Relaxed structures from a DFT study of interstitial H in a stack of amorphous Al2O3 between Mo(110) electrodes

They can include metastable forms and reference structures, such as a clean host or a free molecule. Learned potentials proposed many of the starting structures, and made any amorphous part.

A periodic cell (Al66HMo80O99), relaxed in r2SCAN:
246
Lattice="10.3305 0 0 -0.961 10.8722 0 0.2817 -0.5914 27.2371" pbc="T T T"
Mo 1.26 0.752 0.025
Mo 8.74 4.208 0.003
Mo 0.829 6.16 0.049
Mo 3.206 8.225 0.016
Mo 8.325 9.563 0.008
Mo 5.47 10.562 0.048
Mo 8.944 1.438 0.053
Mo 3.645 2.827 0.063
Mo 6.103 4.972 0.092
Mo 8.562 6.865 0.069
Mo 7.034 8.652 2.137
Mo 7.781 0.504 2.192
Mo 5.109 1.186 2.183
Mo 2.491 1.832 2.158
Mo -0.131 2.517 2.191
Mo 7.53 3.179 2.2
Mo 4.892 3.895 2.17
Mo 2.269 4.541 2.178
Mo -0.342 5.179 2.187
Mo 7.31 5.944 2.209
Mo 4.636 6.602 2.203
Mo 2.003 7.238 2.176
Mo -0.625 7.932 2.203
Mo 4.385 9.336 2.158
Mo 1.774 9.979 2.152
Mo -0.854 10.658 2.202
Mo 3.929 0.141 4.399
Mo 1.304 0.782 4.427
Mo 8.976 1.479 4.431
Mo 6.335 2.176 4.408
Mo 3.687 2.843 4.419
Mo 1.06 3.492 4.389
Mo 8.743 4.2 4.418
Mo 6.094 4.882 4.421
Mo 3.456 5.55 4.408
Mo 0.818 6.23 4.396
Mo 8.492 6.929 4.376
Mo 5.84 7.621 4.414
Mo 3.207 8.295 4.413
Mo 0.587 8.95 4.419
Mo 8.25 9.646 4.429
Mo 5.613 10.326 4.401
Mo 5.158 1.122 6.636
Mo -0.127 2.504 6.644
Mo 2.268 4.563 6.635
Mo -0.358 5.187 6.567
Mo 7.278 5.881 6.609
Mo 4.667 6.62 6.614
Mo 2.01 7.249 6.648
Mo -0.609 7.932 6.624
Mo 7.039 8.648 6.627
Mo 4.394 9.307 6.642
Mo -0.862 10.66 6.638
Mo 7.789 0.479 6.665
Mo 2.502 1.83 6.673
Mo 7.575 3.197 6.655
Mo 4.915 3.851 6.687
Mo 1.772 9.957 6.668
Mo 8.535 6.855 8.627
Mo 3.381 5.462 8.738
Mo 5.8 7.566 8.738
Mo 3.903 0.1 8.821
Mo 9.16 1.46 8.801
Mo 3.741 2.772 8.818
Mo 8.803 4.235 8.845
Mo 3.2 8.145 8.84
Mo 0.531 8.985 8.789
Mo 1.368 0.723 8.907
Mo 6.277 2.097 8.931
Mo 0.981 3.63 8.866
Mo 5.992 4.931 8.878
Mo 0.701 6.281 8.926
Mo 5.652 10.377 8.913
Mo 8.262 9.616 8.957
O 7.207 3.703 9.971
O 2.718 4.048 10.23
O 9.812 3.052 10.278
O 1.332 7.681 10.419
O 4.357 7.727 10.741
Al 7.831 0.51 11.029
O 1.163 1.013 11.045
Al 8.316 7.733 11.01
O 3.991 -0.231 11.056
Al 4.987 1.393 11.149
Al 4.441 9.488 11.13
Al 9.474 10.425 11.139
O 5.527 4.926 11.223
Al 5.352 6.575 11.597
Al 6.936 3.939 11.733
O 3.463 1.974 11.908
O 7.972 2.179 11.892
Al 2.624 3.472 11.885
Al 2.539 0.364 11.979
O 6.957 7.247 12.042
Al 0.801 8.02 12.082
Al 9.593 3.185 12.154
O 8.535 4.691 12.159
O 0.494 9.73 12.186
O 9.06 -0.148 12.308
O 9.52 7.315 12.395
O 0.981 3.66 12.539
O 5.871 1.029 12.773
O 4.072 9.354 12.935
O 4.899 6.86 13.327
O 6.308 3.504 13.404
O 3.279 4.156 13.412
Al 8.971 5.88 13.352
O 1.842 7.576 13.523
Al 7.392 2.051 13.608
O 3.026 0.219 13.747
Al 4.817 0.064 13.778
Al 6.589 7.38 13.774
Al 3.599 7.937 13.815
O 9.068 2.828 13.972
Al 7.915 10.322 13.996
Al 1.592 4.299 14.18
Al 4.788 3.738 14.292
O 0.108 5.542 14.274
O 6.986 8.917 14.326
O 7.614 6.123 14.527
O 7.754 0.679 14.712
O 9.496 10.538 14.893
Al 1.133 6.778 15.023
Al 1.92 -0.14 15.069
O 4.623 2.332 15.309
O 1.047 3.095 15.287
O 5.201 5.158 15.355
O 2.371 5.575 15.358
O 4.351 10.468 15.368
Al 9.586 3.222 15.649
O 3.833 7.84 15.583
O 1.688 9.329 15.889
Al 3.887 6.108 16.04
Al 6.914 -0.091 16.116
Al 6.868 5.279 16.064
O 7.905 3.78 16.175
O 2.087 1.114 16.291
Al 9.913 -0.041 16.578
Al 3.755 1.609 16.615
O 0.419 7.076 16.626
Al 3.508 9.432 16.626
O 7.47 9.939 16.715
O 9.766 1.717 16.858
Al 1.384 2.701 17.091
O 7.091 6.903 17.133
O 0.225 4.129 17.246
O 6.754 1.232 17.308
Al 0.835 8.632 17.385
O 5.204 9.485 17.509
O 4.233 0.237 17.62
Al 6.982 2.966 17.574
O -0.276 9.987 17.587
O 3.125 2.869 17.747
O 6.092 4.482 17.666
H 7.855 6.599 17.748
Al 6.755 8.616 17.66
O 4.003 6.149 17.751
Al 0.238 5.738 17.875
O 2.602 8.624 18.09
Al 9.522 1.899 18.641
O 8.992 5.899 18.647
Al 5.736 0.382 18.674
O 8.254 3.078 18.848
Al 5.238 5.424 18.937
O 1.564 6.165 19.031
Al 3.198 7.129 19.003
O 0.84 2.302 19.068
O 9.391 0.253 19.187
O 0.258 8.335 19.162
O 5.482 2.179 19.278
Al 3.872 2.905 19.348
O 7.316 8.599 19.329
Al -0.552 9.9 19.434
Al 8.27 4.673 19.636
Al 2.305 9.719 19.581
O 4.95 7.11 19.737
O 3.847 4.593 19.866
O 1.903 -0.113 19.99
O 3.855 10.297 19.96
O 6.976 0.394 20.101
O 6.601 5.008 20.108
Al 0.896 7.143 20.396
Al 7.412 10.179 20.39
Al 1.511 1.55 20.517
O 2.383 8.216 20.559
Al 6.385 7.686 20.65
O 3.166 2.067 20.755
Al 6.425 1.958 20.93
O 9.277 4.704 21.168
O 9.053 9.867 21.159
O 7.99 2.367 21.485
Al 3.191 5.024 21.487
O 6.297 9.233 21.48
Al 4.764 10.14 21.467
O -0.362 7.5 21.607
O 5.45 3.304 21.666
O 1.943 6.212 21.688
O 7.249 6.592 21.804
O 0.503 2.035 21.931
Al 6.117 4.948 21.922
Al 9.374 3.116 22.059
Al 8.948 6.198 22.086
O 5.379 0.883 22.2
O 4.579 5.87 22.157
Al 4.083 2.409 22.334
Al 2.669 7.763 22.398
O 3.932 8.98 22.5
O 2.841 3.741 22.625
Al -0.445 9.108 22.607
O 1.365 -0.239 23.433
O 1.23 8.353 23.465
O 8.395 8.917 23.645
Al 0.636 1.354 23.655
O 9.275 3.57 23.748
O 6.164 4.738 23.753
O 8.881 6.184 23.832
O 9.249 0.996 24.023
Al 4.799 6.012 23.969
O 5.885 7.441 23.977
O 5.75 10.263 23.982
Al 5.477 0.738 24.137
O 4.333 2.179 24.087
O 3.34 7.185 24.087
Al 7.62 7.38 24.214
Al 4.622 8.801 24.219
Al 7.477 10.322 24.257
Al 2.338 3.975 24.351
O 1.15 5.36 24.438
O 6.711 2.011 24.686
O 1.431 2.508 24.713
Al 1.5 9.853 24.74
O 3.314 10.249 24.694
Al 8.449 2.427 24.936
Al 5.463 3.45 24.873
O 3.903 4.7 24.894
Al 9.725 4.938 24.892
Al 1.679 7.064 24.909
O 7.766 7.458 25.975
O 4.962 8.462 26.019
O 7.521 10.169 26.002
Mo 4.159 -0.35 27.104
Mo 1.279 2.824 27.057
Mo 3.761 5.003 27.119
Mo 0.88 8.408 27.141
Mo 6.574 1.715 27.168
Mo 6.1 7.046 27.219

A periodic cell (Al66HMo80O99), relaxed in r2SCAN:
246
Lattice="10.3305 0 0 -0.961 10.8722 0 0.2817 -0.5914 27.2371" pbc="T T T"
Mo 1.27 0.743 0.022
Mo 8.567 6.867 0.05
Mo 3.218 8.217 0.014
Mo 8.959 1.435 0.051
Mo 3.656 2.825 0.074
Mo 6.122 4.973 0.092
Mo 0.842 6.161 0.068
Mo 5.488 10.573 0.055
Mo 7.039 8.645 2.126
Mo 7.788 0.502 2.195
Mo 5.112 1.185 2.188
Mo 2.494 1.828 2.164
Mo -0.126 2.514 2.189
Mo 7.532 3.176 2.202
Mo 4.895 3.894 2.176
Mo 2.272 4.537 2.185
Mo -0.344 5.18 2.189
Mo 7.313 5.942 2.202
Mo 4.641 6.599 2.2
Mo 2.012 7.233 2.186
Mo -0.625 7.932 2.203
Mo 4.391 9.332 2.157
Mo 1.777 9.976 2.152
Mo -0.856 10.656 2.205
Mo 3.928 0.14 4.403
Mo 1.301 0.779 4.427
Mo 8.971 1.478 4.432
Mo 6.33 2.177 4.412
Mo 3.684 2.842 4.423
Mo 1.056 3.49 4.392
Mo 8.738 4.2 4.418
Mo 6.089 4.881 4.423
Mo 3.453 5.547 4.414
Mo 0.815 6.228 4.402
Mo 8.487 6.928 4.378
Mo 5.838 7.618 4.412
Mo 3.205 8.293 4.415
Mo 0.582 8.947 4.422
Mo 8.246 9.644 4.428
Mo 5.609 10.325 4.403
Mo 5.144 1.126 6.643
Mo -0.138 2.504 6.641
Mo 2.258 4.56 6.644
Mo -0.369 5.184 6.573
Mo 7.268 5.88 6.614
Mo 4.656 6.619 6.618
Mo -0.62 7.93 6.627
Mo 7.028 8.645 6.629
Mo 4.385 9.304 6.644
Mo -0.874 10.659 6.635
Mo 7.777 0.477 6.663
Mo 2.49 1.831 6.679
Mo 7.561 3.197 6.657
Mo 4.899 3.854 6.697
Mo 2.003 7.243 6.653
Mo 1.763 9.953 6.669
Mo 8.522 6.855 8.634
Mo 5.784 7.564 8.748
Mo 3.886 0.1 8.819
Mo 9.143 1.469 8.79
Mo 3.709 2.78 8.839
Mo 8.785 4.233 8.849
Mo 3.358 5.449 8.763
Mo 3.188 8.143 8.846
Mo 0.519 8.989 8.785
Mo 1.354 0.726 8.899
Mo 6.261 2.103 8.931
Mo 0.965 3.624 8.884
Mo 5.963 4.938 8.88
Mo 0.69 6.277 8.917
Mo 5.628 10.375 8.906
Mo 8.244 9.613 8.957
O 7.178 3.728 9.979
O 9.792 3.054 10.296
O 2.649 4.042 10.295
O 1.317 7.694 10.408
O 4.338 7.733 10.771
Al 7.828 0.499 10.984
O 1.155 1.032 11.035
Al 8.252 7.758 11.016
O 3.965 -0.224 11.052
Al 4.957 1.398 11.14
Al 4.42 9.5 11.127
Al 9.457 10.447 11.122
O 5.474 4.928 11.252
Al 5.317 6.576 11.637
Al 6.886 3.945 11.742
O 3.446 1.978 11.92
O 7.898 2.167 11.854
Al 2.516 0.369 11.974
Al 2.531 3.433 11.95
Al 9.523 3.143 12.149
O 6.936 7.201 12.073
Al 0.767 8.041 12.057
O 8.502 4.663 12.189
O 0.465 9.749 12.18
O 9.058 -0.089 12.301
O 9.487 7.335 12.365
O 0.897 3.523 12.683
O 5.819 1.023 12.79
O 4.039 9.395 12.932
Al 8.935 5.904 13.332
O 6.243 3.465 13.397
O 4.867 6.886 13.375
Al 7.279 1.978 13.547
O 3.156 4.073 13.514
O 1.832 7.641 13.499
Al 4.761 0.081 13.804
O 2.973 0.261 13.76
Al 6.581 7.362 13.821
Al 3.58 7.993 13.817
O 8.98 2.723 13.937
Al 7.901 10.343 13.975
O 0.113 5.62 14.2
O 6.987 8.933 14.245
Al 4.728 3.688 14.305
Al 1.457 4.286 14.3
O 7.613 6.101 14.539
O 7.731 0.678 14.734
O 10.409 -0.279 14.918
Al 1.157 6.814 14.954
Al 1.861 -0.02 15.096
O 5.159 5.096 15.314
O 4.567 2.314 15.365
O 2.332 5.586 15.371
O 4.369 10.463 15.361
Al 9.295 2.992 15.613
O 3.726 7.88 15.591
O 0.684 3.466 15.693
O 1.714 9.501 15.919
Al 3.903 6.128 15.952
Al 6.912 -0.12 16.132
Al 6.774 5.31 16.128
O 1.958 1.327 16.231
O 7.836 3.78 16.277
Al 9.816 -0.084 16.612
O 0.504 7.2 16.575
Al 3.483 9.53 16.633
Al 3.624 1.7 16.671
O 7.425 9.813 16.682
O 9.645 1.695 16.943
O 6.586 6.87 16.968
O 6.847 1.187 17.359
Al 1.189 2.777 17.357
Al 0.87 8.775 17.358
O 4.217 0.326 17.604
Al 6.643 8.466 17.611
O 5.156 9.527 17.558
O -0.236 10.093 17.556
Al 6.861 2.938 17.709
O 5.929 4.39 17.71
O 3.922 6.091 17.656
O 2.983 2.869 17.892
Al 0.415 6.06 17.924
O 0.241 4.328 18.061
O 2.565 8.743 18.168
Al 5.755 0.314 18.659
O 9.104 6.115 18.722
Al 9.283 1.676 18.751
Al 3.244 7.189 18.791
O 8.229 3.073 18.882
Al 5.231 5.537 18.863
H 8.541 6.887 18.941
O 9.26 -0.002 19.067
O 1.682 6.385 19.111
O 0.19 8.329 19.083
O 0.591 2.199 19.181
O 5.578 2.153 19.25
Al 9.219 4.446 19.313
O 7.33 8.327 19.265
Al 3.978 2.952 19.356
Al -0.539 9.922 19.407
O 4.74 7.251 19.678
Al 2.281 9.839 19.693
O 1.862 0.009 19.864
O 3.915 4.625 19.86
O 3.864 10.312 19.975
O 7.013 0.253 20.123
O 6.519 5.555 20.12
Al 7.398 9.901 20.345
Al 1.557 1.6 20.542
Al 0.95 7.333 20.47
Al 6.344 7.36 20.614
O 3.238 2.088 20.733
Al 6.562 1.879 20.927
O 1.95 8.703 20.964
O 9.502 4.611 21.096
O 9.076 9.809 21.113
O 8.204 2.167 21.355
Al 3.299 5.175 21.438
O 6.276 8.989 21.395
Al 4.846 10.078 21.438
O 5.657 3.321 21.578
O 2.091 6.395 21.634
O -0.37 7.44 21.62
Al 6.213 4.996 21.919
O 0.627 2.028 21.996
Al 9.464 3.029 22.049
O 4.7 5.94 22.148
Al 9.072 6.059 22.128
O 7.374 6.527 22.075
O 5.482 0.886 22.158
Al 4.21 2.489 22.263
O 2.973 3.844 22.548
Al 2.622 7.917 22.491
O 3.978 9.007 22.535
Al -0.419 9.072 22.6
O 1.404 -0.273 23.419
O 1.194 8.317 23.616
O 8.419 8.896 23.62
Al 0.706 1.317 23.698
O 9.258 3.561 23.699
O 6.172 4.714 23.765
O 9.042 6.157 23.883
O 5.799 10.258 23.941
O 9.303 0.983 24.036
O 4.384 2.202 24.007
Al 4.824 6.015 23.973
O 5.898 7.434 24.038
Al 5.514 0.735 24.08
O 3.358 7.196 24.107
Al 7.652 7.293 24.082
Al 4.673 8.8 24.232
Al 2.413 3.969 24.269
Al 7.524 10.296 24.252
O 1.213 5.319 24.396
O 6.739 1.992 24.678
O 1.502 2.525 24.687
O 3.343 10.271 24.698
Al 1.516 9.868 24.774
Al 8.475 2.416 24.929
Al 5.49 3.438 24.88
O 3.929 4.696 24.907
Al 9.806 4.878 24.905
Al 1.709 7.012 24.939
O 7.793 7.433 25.913
O 4.968 8.491 26.038
O 7.532 10.169 25.999
Mo 4.173 -0.343 27.1
Mo 1.3 2.829 27.061
Mo 3.774 5.008 27.128
Mo 6.584 1.717 27.169
Mo 9.042 3.61 27.23
Mo 6.131 7.05 27.191
Mo 0.883 8.394 27.18
Mo 8.615 8.948 27.219

A periodic cell (Al66HMo80O99), relaxed in HSE06:
246
Lattice="10.3305 0 0 -0.961 10.8722 0 0.2817 -0.5914 27.2371" pbc="T T T"
Mo 8.741 4.211 0.035
Mo 5.832 7.638 0.011
Mo 3.232 8.232 0.046
Mo 8.323 9.572 0.039
Mo 1.262 0.743 0.057
Mo 8.953 1.421 0.083
Mo 3.645 2.819 0.097
Mo 6.1 4.974 0.124
Mo 0.834 6.157 0.092
Mo 8.557 6.869 0.103
Mo 5.47 10.548 0.073
Mo 7.041 8.651 2.145
Mo 7.787 0.509 2.197
Mo 5.111 1.19 2.201
Mo 2.502 1.833 2.167
Mo -0.126 2.522 2.204
Mo 7.534 3.175 2.212
Mo 4.897 3.898 2.179
Mo 2.278 4.545 2.201
Mo -0.33 5.181 2.195
Mo 7.315 5.943 2.217
Mo 4.643 6.607 2.219
Mo 2.011 7.234 2.183
Mo -0.622 7.932 2.215
Mo 4.386 9.34 2.165
Mo 1.777 9.982 2.168
Mo -0.846 10.656 2.215
Mo 3.933 0.14 4.397
Mo 1.309 0.778 4.434
Mo 8.978 1.475 4.429
Mo 6.34 2.171 4.405
Mo 3.687 2.841 4.428
Mo 1.062 3.486 4.382
Mo 8.746 4.199 4.422
Mo 6.096 4.878 4.422
Mo 3.458 5.542 4.405
Mo 0.822 6.227 4.402
Mo 8.497 6.925 4.376
Mo 5.842 7.618 4.413
Mo 3.208 8.296 4.421
Mo 0.596 8.944 4.416
Mo 8.251 9.646 4.435
Mo 5.614 10.322 4.402
Mo 5.158 1.116 6.627
Mo -0.125 2.5 6.635
Mo 7.577 3.197 6.639
Mo 2.272 4.563 6.641
Mo -0.356 5.179 6.552
Mo 7.281 5.876 6.601
Mo 4.676 6.616 6.605
Mo 2.02 7.241 6.641
Mo -0.601 7.929 6.616
Mo 7.037 8.641 6.613
Mo 4.399 9.299 6.631
Mo -0.856 10.654 6.619
Mo 7.791 0.478 6.658
Mo 2.502 1.825 6.661
Mo 4.92 3.842 6.679
Mo 1.773 9.952 6.664
Mo 8.554 6.855 8.59
Mo 3.383 5.435 8.72
Mo 5.789 7.549 8.708
Mo 0.541 8.981 8.749
Mo 3.9 0.101 8.795
Mo 9.164 1.453 8.758
Mo 3.742 2.767 8.791
Mo 0.959 3.622 8.841
Mo 8.808 4.216 8.82
Mo 5.996 4.916 8.847
Mo 3.216 8.139 8.801
Mo 1.369 0.707 8.884
Mo 6.263 2.093 8.906
Mo 0.683 6.277 8.918
Mo 8.261 9.614 8.926
Mo 5.647 10.386 8.879
O 7.209 3.696 9.931
O 9.802 3.027 10.24
O 2.715 4.024 10.196
O 1.318 7.652 10.376
O 4.397 7.729 10.682
Al 7.843 0.491 10.99
O 1.18 0.977 10.993
Al 8.312 7.71 10.979
O 3.04 10.624 11.016
Al 4.983 1.382 11.13
Al 4.461 9.485 11.108
Al 9.475 10.405 11.109
O 5.543 4.934 11.165
Al 5.365 6.573 11.571
Al 6.928 3.922 11.699
Al 2.545 0.327 11.946
O 3.454 1.942 11.89
O 7.956 2.161 11.85
Al 2.612 3.436 11.858
O 6.962 7.237 12.018
Al 9.578 3.164 12.125
O 8.53 4.667 12.14
Al 0.799 7.994 12.05
O 0.496 9.702 12.139
O 9.071 -0.141 12.286
O 9.522 7.288 12.35
O 0.971 3.636 12.511
O 5.862 0.994 12.752
O 4.064 9.335 12.91
Al 8.97 5.866 13.326
O 4.9 6.857 13.292
O 6.284 3.467 13.355
O 3.272 4.115 13.387
O 1.837 7.562 13.499
Al 7.367 2.014 13.564
O 3.014 0.173 13.722
Al 4.806 0.037 13.765
Al 6.595 7.373 13.756
Al 3.595 7.919 13.797
O 9.056 2.777 13.929
Al 7.91 10.324 13.978
Al 1.591 4.291 14.151
O 0.118 5.539 14.243
Al 4.787 3.716 14.286
O 6.971 8.926 14.265
O 7.627 6.128 14.489
O 7.732 0.665 14.706
O 9.497 10.507 14.883
Al 1.144 6.76 15.017
Al 1.925 -0.175 15.065
O 4.625 2.319 15.316
O 1.027 3.099 15.267
O 5.206 5.138 15.322
O 2.389 5.563 15.321
O 4.316 10.474 15.375
Al 9.575 3.171 15.595
O 3.828 7.826 15.563
O 1.683 9.282 15.885
Al 3.91 6.094 16.021
Al 6.904 -0.128 16.121
O 7.94 3.823 16.133
Al 6.859 5.353 16.088
O 2.121 1.105 16.253
Al 9.903 -0.107 16.571
Al 3.787 1.573 16.632
O 0.439 7.01 16.649
Al 3.514 9.401 16.626
O 7.46 9.881 16.688
O 9.78 1.672 16.809
Al 1.408 2.671 17.053
O 6.902 6.855 17.076
O 6.737 1.226 17.306
O 0.293 4.087 17.293
Al 0.838 8.585 17.393
Al 7.038 2.971 17.47
O 5.208 9.484 17.491
O 6.044 4.386 17.644
Al 6.729 8.504 17.603
O -0.237 9.966 17.565
O 4.218 0.198 17.682
O 3.962 6.107 17.737
O 3.122 2.813 17.77
Al 0.312 5.679 17.907
O 2.6 8.602 18.1
H 8.337 6.261 18.294
Al 9.539 1.834 18.586
Al 5.77 0.396 18.698
O 8.283 3.017 18.748
O 9.006 5.716 18.758
Al 5.248 5.401 18.886
Al 3.201 7.1 19.001
O 9.388 0.181 19.115
O 0.818 2.242 19.092
O 1.571 6.162 19.083
O 0.178 8.259 19.135
O 7.289 8.55 19.299
O 5.436 2.117 19.355
Al 3.849 2.886 19.381
Al -0.524 9.874 19.41
Al 2.4 9.777 19.543
O 4.921 7.077 19.726
Al 8.223 4.387 19.875
O 3.839 4.58 19.875
O 1.932 -0.141 19.967
O 3.965 10.274 19.982
O 6.585 5.006 20.097
O 7.073 0.469 20.209
Al 7.423 10.117 20.348
Al 0.912 7.187 20.423
Al 1.485 1.508 20.535
Al 6.369 7.64 20.62
O 2.357 8.291 20.568
O 3.124 2.059 20.806
Al 6.398 2.008 20.944
O 9.066 9.891 21.142
O 9.458 4.794 21.204
O 7.921 2.89 21.252
Al 3.208 5.052 21.498
O 6.311 9.192 21.454
Al 4.824 10.155 21.521
O -0.335 7.556 21.648
O 5.401 3.321 21.692
O 1.983 6.269 21.701
O 7.265 6.566 21.787
O 0.435 2.023 21.937
Al 6.114 4.946 21.933
Al 9.409 3.207 22.082
Al 8.972 6.248 22.101
O 5.43 0.91 22.235
O 4.597 5.889 22.171
Al 4.047 2.437 22.367
Al 2.67 7.817 22.414
O 3.946 9.011 22.533
Al -0.448 9.148 22.62
O 2.824 3.782 22.652
O 1.344 -0.211 23.456
O 1.249 8.394 23.514
Al 0.598 1.374 23.684
O 8.394 8.935 23.665
O 9.239 3.574 23.774
O 6.15 4.733 23.772
O 8.882 6.202 23.849
O 9.2 1.016 24.012
Al 4.807 6.019 23.983
O 5.902 7.443 24.002
O 5.749 10.266 23.997
O 4.32 2.187 24.109
O 3.355 7.207 24.103
Al 5.471 0.747 24.172
Al 4.626 8.798 24.249
Al 7.632 7.396 24.254
Al 7.47 10.328 24.29
Al 2.328 3.997 24.387
O 1.142 5.383 24.485
O 6.697 2.019 24.722
O 1.405 2.534 24.721
O 3.318 10.26 24.74
Al 1.496 9.878 24.769
Al 5.449 3.46 24.901
O 3.895 4.722 24.925
Al 9.714 4.952 24.921
Al 1.703 7.083 24.94
Al 8.432 2.437 24.99
O 7.777 7.469 26.018
O 4.984 8.449 26.05
O 7.53 10.171 26.032
Mo 4.172 -0.341 27.129
Mo 1.281 2.828 27.095
Mo 3.778 5.007 27.142
Mo 6.583 1.697 27.209
Mo 0.889 8.422 27.188
